Relaxed structures from a DFT study of CH2OH adsorbed on Mo(321)

They can include metastable forms and reference structures, such as a clean host or a free molecule. Learned potentials proposed many of the starting structures, and made any amorphous part.

A slab (CH3Mo66O), relaxed in rev-vdW-DF2 with the first 30 atoms held:
71
Lattice="9.9571 0 0 -1.9914 11.1768 0 0 0 25" pbc="T T F"
Mo 0 0 6
Mo 7.966 1.863 6
Mo 5.974 3.726 6
Mo 3.983 5.588 6
Mo 1.991 7.451 6
Mo 0 9.314 6
Mo 2.987 0.532 6.841
Mo 0.996 2.395 6.841
Mo 8.961 4.258 6.841
Mo 6.97 6.121 6.841
Mo 4.978 7.983 6.841
Mo 2.987 9.846 6.841
Mo 5.974 1.065 7.683
Mo 3.983 2.927 7.683
Mo 1.991 4.79 7.683
Mo 0 6.653 7.683
Mo 7.966 8.516 7.683
Mo 5.974 10.379 7.683
Mo 8.961 1.597 8.525
Mo 6.97 3.46 8.525
Mo 4.978 5.322 8.525
Mo 2.987 7.185 8.525
Mo 0.996 9.048 8.525
Mo -0.996 10.911 8.525
Mo 3.983 0.266 9.366
Mo 1.991 2.129 9.366
Mo 0 3.992 9.366
Mo 7.966 5.854 9.366
Mo 5.974 7.717 9.366
Mo 3.983 9.58 9.366
Mo 6.992 0.794 10.217
Mo 5.003 2.656 10.216
Mo 3.007 4.514 10.219
Mo 1.013 6.374 10.216
Mo -0.974 8.245 10.216
Mo 6.992 10.106 10.218
Mo 0.042 1.306 11.069
Mo 8.007 3.172 11.07
Mo 6.013 5.03 11.071
Mo 4.024 6.89 11.068
Mo 2.028 8.752 11.069
Mo 0.04 10.618 11.07
Mo 3.027 1.84 11.903
Mo 1.021 3.707 11.905
Mo -0.975 5.577 11.877
Mo 7.005 7.437 11.901
Mo 5.014 9.294 11.902
Mo 3.023 11.158 11.908
Mo 7.989 0.518 12.767
Mo 6 2.382 12.773
Mo 4 4.236 12.78
Mo 1.995 6.096 12.78
Mo 0.015 7.958 12.769
Mo 7.99 9.832 12.771
Mo 0.97 1.091 13.482
Mo 8.948 2.963 13.473
Mo 6.977 4.821 13.476
Mo 4.94 6.675 13.481
Mo 2.955 8.53 13.476
Mo 0.968 10.399 13.486
Mo 3.954 1.573 14.23
Mo 7.942 7.167 14.208
Mo 5.935 9.027 14.22
Mo 3.963 10.879 14.22
Mo 1.958 3.446 14.267
Mo 0.079 5.308 14.333
H 1.459 6.653 15.981
C 1.362 4.633 16.203
O 0.784 5.996 16.279
H 2.441 4.686 16.439
H 0.832 4.051 16.966

A slab (CH3Mo66O), relaxed in rev-vdW-DF2 with the first 30 atoms held:
71
Lattice="9.9571 0 0 -1.9914 11.1768 0 0 0 25" pbc="T T F"
Mo 0 0 6
Mo 7.966 1.863 6
Mo 5.974 3.726 6
Mo 3.983 5.588 6
Mo 1.991 7.451 6
Mo 0 9.314 6
Mo 2.987 0.532 6.841
Mo 0.996 2.395 6.841
Mo 8.961 4.258 6.841
Mo 6.97 6.121 6.841
Mo 4.978 7.983 6.841
Mo 2.987 9.846 6.841
Mo 5.974 1.065 7.683
Mo 3.983 2.927 7.683
Mo 1.991 4.79 7.683
Mo 0 6.653 7.683
Mo 7.966 8.516 7.683
Mo 5.974 10.379 7.683
Mo 8.961 1.597 8.525
Mo 6.97 3.46 8.525
Mo 4.978 5.322 8.525
Mo 2.987 7.185 8.525
Mo 0.996 9.048 8.525
Mo -0.996 10.911 8.525
Mo 3.983 0.266 9.366
Mo 1.991 2.129 9.366
Mo 0 3.992 9.366
Mo 7.966 5.854 9.366
Mo 5.974 7.717 9.366
Mo 3.983 9.58 9.366
Mo 6.992 0.794 10.216
Mo 5.001 2.655 10.217
Mo 3.009 4.519 10.218
Mo 1.02 6.38 10.216
Mo -0.976 8.239 10.218
Mo 6.988 10.101 10.215
Mo 0.039 1.298 11.072
Mo 8.006 3.164 11.07
Mo 6.016 5.032 11.069
Mo 4.024 6.898 11.07
Mo 2.032 8.755 11.069
Mo 0.041 10.616 11.067
Mo 3.022 1.844 11.904
Mo 1.031 3.706 11.908
Mo -0.955 5.57 11.906
Mo 6.998 7.435 11.895
Mo 5.003 9.303 11.877
Mo 3.022 11.16 11.901
Mo 7.987 0.495 12.767
Mo 5.998 2.378 12.771
Mo 4.007 4.242 12.768
Mo 2.021 6.11 12.775
Mo 0.021 7.965 12.778
Mo 7.979 9.812 12.777
Mo 0.963 1.08 13.48
Mo 8.93 2.945 13.481
Mo 6.942 4.818 13.478
Mo 4.973 6.702 13.472
Mo 2.977 8.545 13.479
Mo 0.965 10.402 13.476
Mo 3.951 1.577 14.222
Mo 1.971 3.429 14.219
Mo -0.028 5.301 14.227
Mo 3.959 10.893 14.204
Mo 7.911 7.178 14.287
Mo 6.02 9.009 14.334
C 7.299 8.05 16.289
O 6.214 9.086 16.475
H 8.207 8.526 16.691
H 7.025 7.17 16.889
H 5.455 8.688 16.941

A slab (CH3Mo66O), relaxed in rev-vdW-DF2 with the first 30 atoms held:
71
Lattice="9.9571 0 0 -1.9914 11.1768 0 0 0 25" pbc="T T F"
Mo 0 0 6
Mo 7.966 1.863 6
Mo 5.974 3.726 6
Mo 3.983 5.588 6
Mo 1.991 7.451 6
Mo 0 9.314 6
Mo 2.987 0.532 6.841
Mo 0.996 2.395 6.841
Mo 8.961 4.258 6.841
Mo 6.97 6.121 6.841
Mo 4.978 7.983 6.841
Mo 2.987 9.846 6.841
Mo 5.974 1.065 7.683
Mo 3.983 2.927 7.683
Mo 1.991 4.79 7.683
Mo 0 6.653 7.683
Mo 7.966 8.516 7.683
Mo 5.974 10.379 7.683
Mo 8.961 1.597 8.525
Mo 6.97 3.46 8.525
Mo 4.978 5.322 8.525
Mo 2.987 7.185 8.525
Mo 0.996 9.048 8.525
Mo -0.996 10.911 8.525
Mo 3.983 0.266 9.366
Mo 1.991 2.129 9.366
Mo 0 3.992 9.366
Mo 7.966 5.854 9.366
Mo 5.974 7.717 9.366
Mo 3.983 9.58 9.366
Mo 6.994 0.792 10.216
Mo 4.998 2.65 10.218
Mo 3.005 4.512 10.215
Mo 1.018 6.382 10.216
Mo -0.973 8.243 10.217
Mo 6.992 10.108 10.218
Mo 0.041 1.31 11.07
Mo 8.006 3.166 11.069
Mo 6.015 5.027 11.067
Mo 4.021 6.886 11.072
Mo 2.032 8.752 11.07
Mo 0.042 10.62 11.069
Mo 3.015 1.846 11.895
Mo 1.02 3.715 11.877
Mo -0.962 5.572 11.901
Mo 7.004 7.432 11.904
Mo 5.013 9.294 11.908
Mo 3.028 11.158 11.906
Mo 7.995 0.522 12.775
Mo 5.995 2.376 12.778
Mo 3.996 4.224 12.778
Mo 2.013 6.084 12.768
Mo 0.024 7.967 12.771
Mo 7.99 9.83 12.768
Mo 0.99 1.114 13.472
Mo 8.951 2.957 13.479
Mo 6.939 4.813 13.476
Mo 4.946 6.668 13.48
Mo 2.955 8.533 13.482
Mo 0.968 10.406 13.477
Mo -0.024 5.305 14.203
Mo 7.934 7.165 14.223
Mo 5.953 9.018 14.219
Mo 3.955 10.889 14.227
Mo 3.928 1.59 14.287
Mo 2.039 3.419 14.335
C 3.316 2.465 16.288
O 2.228 3.498 16.476
H 4.222 2.942 16.691
H 3.043 1.583 16.888
H 1.469 3.095 16.939

A slab (CH3Mo66O), relaxed in rev-vdW-DF2 with the first 30 atoms held:
71
Lattice="9.9571 0 0 -1.9914 11.1768 0 0 0 25" pbc="T T F"
Mo 0 0 6
Mo 7.966 1.863 6
Mo 5.974 3.726 6
Mo 3.983 5.588 6
Mo 1.991 7.451 6
Mo 0 9.314 6
Mo 2.987 0.532 6.841
Mo 0.996 2.395 6.841
Mo 8.961 4.258 6.841
Mo 6.97 6.121 6.841
Mo 4.978 7.983 6.841
Mo 2.987 9.846 6.841
Mo 5.974 1.065 7.683
Mo 3.983 2.927 7.683
Mo 1.991 4.79 7.683
Mo 0 6.653 7.683
Mo 7.966 8.516 7.683
Mo 5.974 10.379 7.683
Mo 8.961 1.597 8.525
Mo 6.97 3.46 8.525
Mo 4.978 5.322 8.525
Mo 2.987 7.185 8.525
Mo 0.996 9.048 8.525
Mo -0.996 10.911 8.525
Mo 3.983 0.266 9.366
Mo 1.991 2.129 9.366
Mo 0 3.992 9.366
Mo 7.966 5.854 9.366
Mo 5.974 7.717 9.366
Mo 3.983 9.58 9.366
Mo 6.988 0.79 10.214
Mo 4.999 2.662 10.214
Mo 3.01 4.52 10.219
Mo 1.016 6.382 10.215
Mo -0.976 8.242 10.219
Mo 6.986 10.102 10.22
Mo 0.038 1.304 11.067
Mo 8.003 3.165 11.068
Mo 6.015 5.032 11.073
Mo 4.024 6.896 11.072
Mo 2.028 8.761 11.068
Mo 0.032 10.618 11.063
Mo 4.985 0.002 11.857
Mo 3.029 1.849 11.898
Mo 1.029 3.706 11.903
Mo -0.962 5.567 11.908
Mo 6.998 7.438 11.918
Mo 4.996 9.302 11.898
Mo 7.979 0.509 12.774
Mo 5.992 2.365 12.775
Mo 4.005 4.241 12.771
Mo 2.013 6.107 12.767
Mo 0.02 7.965 12.771
Mo 7.979 9.826 12.774
Mo 0.967 1.088 13.474
Mo 8.932 2.939 13.482
Mo 6.946 4.805 13.483
Mo 4.947 6.702 13.489
Mo 2.977 8.546 13.468
Mo 0.982 10.414 13.47
Mo 3.986 1.554 14.229
Mo 1.961 3.433 14.218
Mo -0.014 5.287 14.223
Mo 7.955 7.141 14.225
Mo 5.961 9.037 14.311
Mo 3.97 10.897 14.271
H 7.127 10.861 15.656
O 6.668 10.118 16.134
C 5.231 10.383 16.13
H 7.038 0.285 16.343
H 4.806 9.777 16.939

A slab (CH3Mo66O), relaxed in rev-vdW-DF2 with the first 30 atoms held:
71
Lattice="9.9571 0 0 -1.9914 11.1768 0 0 0 25" pbc="T T F"
Mo 0 0 6
Mo 7.966 1.863 6
Mo 5.974 3.726 6
Mo 3.983 5.588 6
Mo 1.991 7.451 6
Mo 0 9.314 6
Mo 2.987 0.532 6.841
Mo 0.996 2.395 6.841
Mo 8.961 4.258 6.841
Mo 6.97 6.121 6.841
Mo 4.978 7.983 6.841
Mo 2.987 9.846 6.841
Mo 5.974 1.065 7.683
Mo 3.983 2.927 7.683
Mo 1.991 4.79 7.683
Mo 0 6.653 7.683
Mo 7.966 8.516 7.683
Mo 5.974 10.379 7.683
Mo 8.961 1.597 8.525
Mo 6.97 3.46 8.525
Mo 4.978 5.322 8.525
Mo 2.987 7.185 8.525
Mo 0.996 9.048 8.525
Mo -0.996 10.911 8.525
Mo 3.983 0.266 9.366
Mo 1.991 2.129 9.366
Mo 0 3.992 9.366
Mo 7.966 5.854 9.366
Mo 5.974 7.717 9.366
Mo 3.983 9.58 9.366
Mo 6.993 0.793 10.218
Mo 4.991 2.654 10.221
Mo 3.006 4.518 10.213
Mo 1.015 6.393 10.209
Mo -0.973 8.248 10.219
Mo 6.994 10.109 10.216
Mo 0.042 1.309 11.069
Mo 7.993 3.165 11.06
Mo 6.013 5.025 11.072
Mo 4.022 6.887 11.068
Mo 2.031 8.757 11.069
Mo 0.045 10.625 11.071
Mo 0.993 3.73 11.824
Mo 3.006 1.869 11.917
Mo -0.959 5.575 11.898
Mo 7.006 7.434 11.904
Mo 5.017 9.294 11.902
Mo 3.016 11.169 11.906
Mo 7.995 0.513 12.771
Mo 5.985 2.365 12.788
Mo 3.986 4.223 12.789
Mo 2.012 6.077 12.768
Mo 0.021 7.963 12.773
Mo 7.999 9.835 12.77
Mo 0.994 1.112 13.473
Mo 8.962 2.961 13.456
Mo 6.936 4.821 13.478
Mo 4.945 6.666 13.475
Mo 2.958 8.534 13.473
Mo 0.981 10.424 13.486
Mo 0.018 5.268 14.227
Mo 7.938 7.163 14.215
Mo 5.955 9.015 14.218
Mo 3.965 10.872 14.23
Mo 4.033 1.516 14.326
Mo 1.967 3.474 14.312
O 3.841 2.124 16.391
C 2.654 3.017 16.353
H 2.96 3.968 16.824
H 1.847 2.55 16.939
H 3.776 1.459 17.099
